Relaxed structures: I4/mmm Na4OI2(001) on Fd-3m Si(110)

6 cells of Na4OI2(001) on 6 of Si(110), with [1-10] along [1-1-2]; the film is strained by +2.2% and −3.6% in the plane and +0.8% along its normal. The learned potential PET-MAD placed the film on the substrate, for up to three pairs of terminations. DFT then relaxed up to 6 Å on each side of the interface, with the rest of the substrate held and the rest of the film rigid, and the same atoms of each slab alone.

The interface (12 H, 36 I, 72 Na, 18 O and 144 Si atoms), relaxed in r2SCAN+rVV10:
282
Lattice="3.8403 5.431 0 -15.3612 10.862 0 0 0 60.48" pbc="T T F"
H 0.008 2.223 7.153
H -5.749 4.58 7.153
H -1.909 4.58 7.153
H 1.932 4.58 7.153
H -7.672 7.654 7.153
H -3.832 7.654 7.153
H 0.008 7.654 7.153
H -13.43 10.011 7.153
H -9.589 10.011 7.153
H -5.749 10.011 7.153
H -11.513 13.085 7.153
H -7.672 13.085 7.153
Si 0.008 1.355 8.37
Si -5.753 5.451 8.369
Si -1.913 5.451 8.369
Si 1.927 5.451 8.369
Si -7.672 6.786 8.37
Si -3.832 6.786 8.37
Si 0.008 6.786 8.37
Si -13.434 10.882 8.369
Si -9.593 10.882 8.369
Si -5.753 10.882 8.369
Si -11.513 12.217 8.37
Si -7.672 12.217 8.37
Si -3.834 2.723 10.27
Si 0.006 2.723 10.27
Si -5.754 4.077 10.268
Si -1.914 4.077 10.268
Si 1.927 4.077 10.268
Si -11.515 8.154 10.27
Si -7.675 8.154 10.27
Si -3.834 8.154 10.27
Si -13.434 9.508 10.268
Si -9.594 9.508 10.268
Si -5.754 9.508 10.268
Si -11.515 13.585 10.27
Si 0.004 1.359 12.182
Si -5.758 5.435 12.183
Si -1.918 5.435 12.183
Si 1.922 5.435 12.183
Si -7.677 6.79 12.182
Si -3.836 6.79 12.182
Si 0.004 6.79 12.182
Si -13.439 10.866 12.183
Si -9.598 10.866 12.183
Si -5.758 10.866 12.183
Si -11.517 12.221 12.182
Si -7.677 12.221 12.182
Si -3.84 2.716 14.097
Si 0 2.716 14.097
Si -5.76 4.073 14.097
Si -1.92 4.073 14.097
Si 1.92 4.073 14.097
Si -11.521 8.147 14.097
Si -7.681 8.146 14.097
Si -3.84 8.146 14.097
Si -13.441 9.504 14.097
Si -9.601 9.504 14.097
Si -5.76 9.504 14.097
Si -11.521 13.578 14.097
Si 0 1.358 16.017
Si -5.76 5.431 16.017
Si -1.92 5.431 16.017
Si 1.92 5.431 16.017
Si -7.681 6.789 16.017
Si -3.84 6.789 16.017
Si 0 6.789 16.017
Si -13.441 10.862 16.017
Si -9.601 10.862 16.017
Si -5.76 10.862 16.017
Si -11.521 12.22 16.017
Si -7.681 12.22 16.017
Si -3.84 2.715 17.937
Si 0 2.716 17.937
Si -5.76 4.073 17.937
Si -1.92 4.073 17.937
Si 1.92 4.073 17.937
Si -11.521 8.146 17.937
Si -7.681 8.146 17.937
Si -3.84 8.146 17.937
Si -13.441 9.504 17.937
Si -9.601 9.504 17.937
Si -5.76 9.504 17.937
Si -11.521 13.578 17.937
Si 0 1.358 19.857
Si -5.76 5.431 19.857
Si -1.92 5.431 19.857
Si 1.92 5.431 19.857
Si -7.681 6.789 19.857
Si -3.84 6.789 19.857
Si 0 6.789 19.857
Si -13.441 10.862 19.857
Si -9.601 10.862 19.857
Si -5.76 10.862 19.857
Si -11.521 12.22 19.857
Si -7.681 12.22 19.857
Si -3.84 2.715 21.777
Si 0 2.716 21.777
Si -5.76 4.073 21.777
Si -1.92 4.073 21.777
Si 1.92 4.073 21.777
Si -11.521 8.146 21.777
Si -7.681 8.146 21.777
Si -3.84 8.146 21.777
Si -13.441 9.504 21.777
Si -9.601 9.504 21.777
Si -5.76 9.504 21.777
Si -11.521 13.578 21.777
Si 0 1.358 23.697
Si -5.76 5.431 23.697
Si -1.92 5.431 23.697
Si 1.92 5.431 23.697
Si -7.681 6.789 23.697
Si -3.84 6.789 23.697
Si 0 6.789 23.697
Si -13.441 10.862 23.697
Si -9.601 10.862 23.697
Si -5.76 10.862 23.697
Si -11.521 12.22 23.697
Si -7.681 12.22 23.697
Si -3.845 2.722 25.627
Si 0.005 2.721 25.618
Si -1.917 4.074 25.63
Si 1.921 4.091 25.636
Si -7.675 8.14 25.642
Si -3.847 8.134 25.629
Si -9.6 9.501 25.633
Si -5.758 9.509 25.63
Si -1.933 9.507 25.638
Si -11.526 13.587 25.609
Si -7.689 13.579 25.628
Si -9.607 14.933 25.612
Si -3.847 6.677 27.513
Si -0.003 6.754 27.546
Si -13.45 10.896 27.526
Si -5.766 10.955 27.522
Si -11.522 12.196 27.521
Si -0.014 1.365 27.565
Si -5.807 5.365 27.607
Si -1.899 5.366 27.592
Si 1.928 5.411 27.584
Si -7.649 6.841 27.605
Si -9.588 10.878 27.573
Si -7.708 12.283 27.585
Si -3.74 8.405 29.028
Si -3.847 3.044 29.099
Si 0.003 3.141 29.076
Si -9.602 9.146 29.14
Si -5.859 9.253 29.074
Si -11.65 13.888 29.079
Si -9.497 14.613 29.067
Si -5.759 4.237 29.696
Si -1.941 4.252 29.687
Si 1.9 4.351 29.715
Si -7.68 7.95 29.705
Si -7.66 13.337 29.708
I -0.128 7.316 32.395
I -9.76 10.129 32.358
I -5.325 10.854 32.495
I 0.439 2.628 32.617
I -4.559 6.512 32.584
Na -2.058 4.644 32.729
Na 2.359 5.444 32.715
Na -7.208 8.154 32.74
Na -2.682 9.185 32.737
Na -7.824 12.719 32.726
I -10.388 14.565 32.664
Na -12.318 11.84 32.776
Na -1.777 2.317 34.971
Na -4.301 4.169 34.98
O -2.066 4.596 34.997
Na 0.156 5.028 35.008
O 2.376 5.478 35.001
Na -6.859 5.958 35.003
Na -2.391 6.873 34.979
Na -9.436 7.736 34.996
O -7.219 8.211 34.999
Na -4.949 8.673 34.966
O -2.691 9.14 35.003
Na -11.993 9.562 35.007
Na -7.501 10.47 34.975
Na -14.572 11.36 35.012
O -12.302 11.82 35.016
Na -10.066 12.293 35.01
O -7.824 12.733 34.996
Na -12.649 14.084 35.021
Na -2.074 4.59 37.268
Na 2.406 5.495 37.268
Na -7.194 8.211 37.268
Na -2.714 9.116 37.268
Na -12.315 11.831 37.268
Na -7.834 12.737 37.268
I 0.486 2.779 37.425
I -4.635 6.4 37.425
I -0.154 7.305 37.425
I -9.755 10.021 37.425
I -5.275 10.926 37.425
I -10.395 14.546 37.425
I -2.074 4.589 40.508
I 2.407 5.494 40.508
I -7.194 8.21 40.508
I -2.714 9.115 40.508
I -12.314 11.83 40.508
I -7.834 12.736 40.508
Na 0.486 2.779 40.664
Na -4.634 6.4 40.664
Na -0.154 7.305 40.664
Na -9.755 10.021 40.664
Na -5.274 10.926 40.664
Na -10.395 14.546 40.664
Na -1.753 2.326 42.934
O 0.487 2.78 42.934
Na -4.316 4.138 42.934
Na 0.165 5.043 42.934
Na -6.873 5.947 42.934
O -4.634 6.401 42.934
Na -2.393 6.852 42.934
O -0.154 7.306 42.934
Na -9.436 7.758 42.934
Na -4.956 8.664 42.934
Na -11.994 9.568 42.934
O -9.754 10.021 42.934
Na -7.513 10.473 42.934
O -5.274 10.927 42.934
Na -14.556 11.379 42.934
Na -10.076 12.284 42.934
Na -12.634 14.093 42.934
O -10.394 14.547 42.934
Na 0.486 2.78 45.204
Na -4.634 6.4 45.204
Na -0.154 7.306 45.204
Na -9.755 10.021 45.204
Na -5.274 10.926 45.204
Na -10.395 14.547 45.204
I -2.074 4.59 45.361
I 2.406 5.495 45.361
I -7.195 8.21 45.361
I -2.714 9.116 45.361
I -12.315 11.831 45.361
I -7.835 12.736 45.361
I 0.487 2.779 48.444
I -4.634 6.399 48.444
I -0.153 7.305 48.444
I -9.754 10.02 48.444
I -5.274 10.925 48.444
I -10.394 14.546 48.444
Na -2.074 4.59 48.601
Na 2.406 5.495 48.601
Na -7.194 8.21 48.601
Na -2.714 9.116 48.601
Na -12.315 11.831 48.601
Na -7.834 12.736 48.601
Na -1.745 2.333 50.865
Na -4.311 4.135 50.862
O -2.069 4.593 50.855
Na 0.169 5.04 50.862
O 2.411 5.498 50.855
Na -6.865 5.953 50.865
Na -2.385 6.858 50.865
Na -9.431 7.756 50.862
O -7.189 8.213 50.855
Na -4.951 8.661 50.862
O -2.709 9.118 50.855
Na -11.986 9.574 50.865
Na -7.505 10.479 50.865
Na -14.552 11.376 50.862
O -12.31 11.834 50.855
Na -10.072 12.281 50.862
O -7.83 12.739 50.855
Na -12.626 14.1 50.865
Na -2.074 4.588 53.101
Na 2.407 5.493 53.101
Na -7.194 8.209 53.101
Na -2.714 9.114 53.101
Na -12.314 11.829 53.101
Na -7.834 12.735 53.101
I 0.482 2.778 53.309
I -4.638 6.399 53.309
I -0.158 7.304 53.309
I -9.759 10.019 53.309
I -5.278 10.924 53.309
I -10.399 14.545 53.309

The strained slab of I4/mmm Na4OI2(001) alone (36 I, 72 Na and 18 O atoms), relaxed in r2SCAN+rVV10:
126
Lattice="3.8403 5.431 0 -15.3612 10.862 0 0 0 34.56" pbc="T T F"
I 0.482 2.779 6.905
I -4.639 6.399 6.905
I -0.158 7.304 6.905
I -9.759 10.02 6.905
I -5.279 10.925 6.905
I -10.399 14.546 6.905
Na -2.076 4.59 7.119
Na 2.404 5.495 7.119
Na -7.196 8.211 7.119
Na -2.716 9.116 7.119
Na -12.317 11.832 7.119
Na -7.837 12.737 7.119
Na -1.758 2.329 9.355
Na -4.314 4.138 9.354
O -2.075 4.592 9.361
Na 0.167 5.043 9.354
O 2.406 5.497 9.361
Na -6.878 5.95 9.355
Na -2.398 6.855 9.355
Na -9.434 7.758 9.354
O -7.195 8.213 9.361
Na -4.954 8.664 9.354
O -2.715 9.118 9.361
Na -11.999 9.57 9.355
Na -7.518 10.476 9.355
Na -14.554 11.379 9.354
O -12.315 11.834 9.361
Na -10.074 12.284 9.354
O -7.835 12.739 9.361
Na -12.639 14.096 9.355
Na -2.075 4.59 11.613
Na 2.405 5.495 11.613
Na -7.196 8.21 11.613
Na -2.716 9.116 11.613
Na -12.316 11.831 11.613
Na -7.836 12.736 11.613
I 0.484 2.779 11.77
I -4.636 6.4 11.77
I -0.156 7.305 11.77
I -9.756 10.02 11.77
I -5.276 10.925 11.77
I -10.396 14.546 11.77
I -2.075 4.589 14.854
I 2.405 5.494 14.854
I -7.195 8.209 14.854
I -2.715 9.114 14.854
I -12.316 11.83 14.854
I -7.835 12.735 14.854
Na 0.485 2.779 15.01
Na -4.636 6.4 15.01
Na -0.155 7.305 15.01
Na -9.756 10.02 15.01
Na -5.276 10.925 15.01
Na -10.396 14.546 15.01
Na -1.754 2.326 17.28
O 0.485 2.78 17.279
Na -4.317 4.137 17.28
Na 0.163 5.043 17.28
Na -6.875 5.947 17.28
O -4.635 6.4 17.279
Na -2.394 6.852 17.28
O -0.155 7.306 17.279
Na -9.438 7.758 17.28
Na -4.957 8.663 17.28
Na -11.995 9.567 17.28
O -9.756 10.021 17.279
Na -7.515 10.472 17.28
O -5.275 10.926 17.279
Na -14.558 11.379 17.28
Na -10.077 12.284 17.28
Na -12.635 14.093 17.28
O -10.396 14.547 17.279
Na 0.485 2.779 19.55
Na -4.636 6.4 19.55
Na -0.155 7.305 19.55
Na -9.756 10.021 19.55
Na -5.276 10.926 19.55
Na -10.396 14.546 19.55
I -2.076 4.589 19.706
I 2.405 5.494 19.706
I -7.196 8.21 19.706
I -2.716 9.115 19.706
I -12.317 11.831 19.706
I -7.836 12.736 19.706
I 0.485 2.778 22.79
I -4.635 6.399 22.79
I -0.155 7.304 22.79
I -9.756 10.02 22.79
I -5.275 10.925 22.79
I -10.396 14.546 22.79
Na -2.075 4.589 22.946
Na 2.405 5.494 22.946
Na -7.196 8.21 22.946
Na -2.715 9.115 22.946
Na -12.316 11.831 22.946
Na -7.836 12.736 22.946
Na -1.746 2.332 25.211
Na -4.312 4.135 25.207
O -2.071 4.592 25.201
Na 0.168 5.04 25.207
O 2.41 5.497 25.201
Na -6.867 5.953 25.211
Na -2.386 6.858 25.211
Na -9.433 7.755 25.207
O -7.191 8.213 25.201
Na -4.952 8.66 25.207
O -2.711 9.118 25.201
Na -11.987 9.573 25.211
Na -7.507 10.479 25.211
Na -14.553 11.376 25.207
O -12.311 11.834 25.201
Na -10.073 12.281 25.207
O -7.831 12.739 25.201
Na -12.627 14.099 25.211
Na -2.075 4.588 27.446
Na 2.405 5.493 27.446
Na -7.195 8.208 27.446
Na -2.715 9.114 27.446
Na -12.316 11.829 27.446
Na -7.836 12.734 27.446
I 0.481 2.777 27.655
I -4.64 6.398 27.655
I -0.159 7.303 27.655
I -9.76 10.019 27.655
I -5.28 10.924 27.655
I -10.4 14.545 27.655
